Relaxed structures from a DFT study of P on Si's site next to P on Si's site in SiO2 (P3221)

They can include metastable forms, forms that only their symmetry keeps from distorting, and reference structures, such as a clean host or a free molecule. Many lattices were held, and may come from another functional. Learned potentials proposed many of the starting structures, and made any amorphous part.

A supercell with the defect (96 O, 2 P and 46 Si atoms, charge +1, net moment 1 μB), relaxed in HSE06:
144
Lattice="-12.2981 4.2602 0 -2.4596 -12.7805 0 7.3788 4.2602 10.8321" pbc="T T T"
Si -8.558 -6.275 0.009
Si -3.622 -6.298 0.015
Si -1.164 -1.98 0.01
P -13.595 -6.422 0.127
O -12.144 -6.139 0.64
O -4.636 -1.734 0.647
O -7.096 2.572 0.631
O -4.601 -10.272 0.652
O -7.138 -6.057 0.722
O -2.177 -6.014 0.66
O -9.56 -1.796 0.651
O -12.019 2.565 0.672
O -9.648 -6.767 1.095
O -12.03 -2.554 1.14
O -7.088 -2.512 1.141
O -4.635 1.812 1.147
O -9.564 1.854 1.087
O -4.647 -6.766 1.165
O -2.175 -2.473 1.158
O -2.126 -10.695 1.491
Si -11.057 -6.542 1.817
Si -6.085 -6.538 1.845
Si -1.171 -6.536 1.807
Si -8.535 -2.276 1.801
Si -3.63 -2.242 1.799
Si -11.001 2.022 1.799
Si -6.091 2.042 1.796
Si -3.706 -10.663 1.927
O -4.137 -3.634 2.427
O -11.479 0.605 2.39
O -6.621 0.657 2.42
O -11.536 -7.913 2.491
O -6.571 -7.921 2.509
O -1.725 -7.905 2.45
O -9.051 -3.654 2.454
O -1.684 0.683 2.488
O -10.979 -5.367 2.907
O -5.982 -5.417 2.999
O -1.056 -5.411 2.956
O -8.438 -1.152 2.955
O 1.391 -1.171 3.003
O -3.546 -1.127 2.963
O -6.027 3.145 2.969
O -3.739 -9.539 3.073
Si -7.535 -8.528 3.65
Si -2.649 -8.484 3.64
Si -10.018 -4.258 3.592
Si -0.115 -4.26 3.565
Si -5.059 -4.246 3.598
Si -7.509 -0.005 3.597
Si -2.621 0.009 3.623
Si -9.979 4.223 3.671
O -10.942 -3.111 4.237
O -6.011 -3.106 4.212
O -1.041 -3.092 4.174
O -8.451 -7.371 4.289
O -3.5 -7.289 4.282
O -8.462 1.106 4.265
O -3.571 1.127 4.278
O 1.381 1.093 4.319
O -1.707 -9.174 4.748
O 0.805 -4.862 4.744
O -6.546 -0.613 4.749
O -9.108 -4.898 4.76
O -4.121 -4.804 4.791
O -1.665 -0.613 4.761
O -9.012 3.601 4.8
O -4.189 3.612 4.833
Si -8.559 -6.247 5.437
Si -3.586 -6.178 5.431
Si 1.297 -6.249 5.395
Si -6.078 -2.014 5.391
Si -1.109 -1.999 5.354
Si -8.52 2.206 5.443
Si -3.629 2.235 5.448
Si 1.293 2.255 5.435
O -9.55 -1.755 6.05
O 0.335 -1.76 6.012
O -7.113 -5.965 6.114
O -2.154 -5.938 6.113
O -4.633 -1.851 6.095
O -7.067 2.383 6.109
O -2.166 2.498 6.062
O 2.749 2.525 6.068
O -7.103 -2.526 6.522
O -2.112 -2.534 6.502
O -4.615 -6.713 6.561
O 0.294 -6.74 6.558
O 2.764 -2.534 6.6
O -4.593 1.705 6.628
O 0.296 1.778 6.607
O -7.093 6.033 6.6
Si -6.058 -6.488 7.201
Si -1.144 -6.507 7.235
Si -8.544 -2.28 7.189
Si -3.538 -2.294 7.175
Si 1.298 -2.264 7.205
Si -1.168 2.009 7.23
Si 3.743 2.012 7.232
Si -6.043 1.96 7.277
O -1.679 -7.904 7.834
O -3.917 -3.801 7.793
O -9.067 -3.653 7.844
O 0.749 -3.636 7.842
O -1.684 0.624 7.866
O 3.23 0.623 7.857
O -6.498 0.597 8.02
O -4.09 4.975 7.951
O -5.871 -5.292 8.343
O -1.057 -5.436 8.439
O 3.871 -5.437 8.364
O -3.467 -1.228 8.371
O 1.348 -1.139 8.358
O -1.116 3.14 8.381
O 3.812 3.125 8.401
O -5.975 3.161 8.35
P -4.919 -4.218 8.895
Si 2.302 -8.515 9.02
Si -0.133 -4.259 9.035
Si -2.593 -0.03 9.021
Si 2.304 -0.019 9.01
Si -0.146 4.262 9.002
Si -7.503 -0.082 9.074
Si -5.051 4.271 9.05
O -5.678 -2.981 9.292
O -1.061 5.445 9.629
O 1.392 -7.361 9.677
O -1.086 -3.138 9.686
O -3.564 1.075 9.676
O 1.392 1.122 9.682
O -5.984 5.4 9.71
O 3.875 -3.237 9.77
O -4.131 -4.829 10.074
O 3.246 -0.695 10.131
O 0.839 -4.845 10.181
O -1.651 -0.626 10.184
O -4.125 3.597 10.18
O 0.769 3.633 10.168
O 5.72 3.654 10.166
O -6.616 -0.827 10.251
Si 1.315 -6.237 10.83
Si -3.628 2.209 10.829
Si 1.298 2.256 10.822
Si -1.14 6.543 10.791
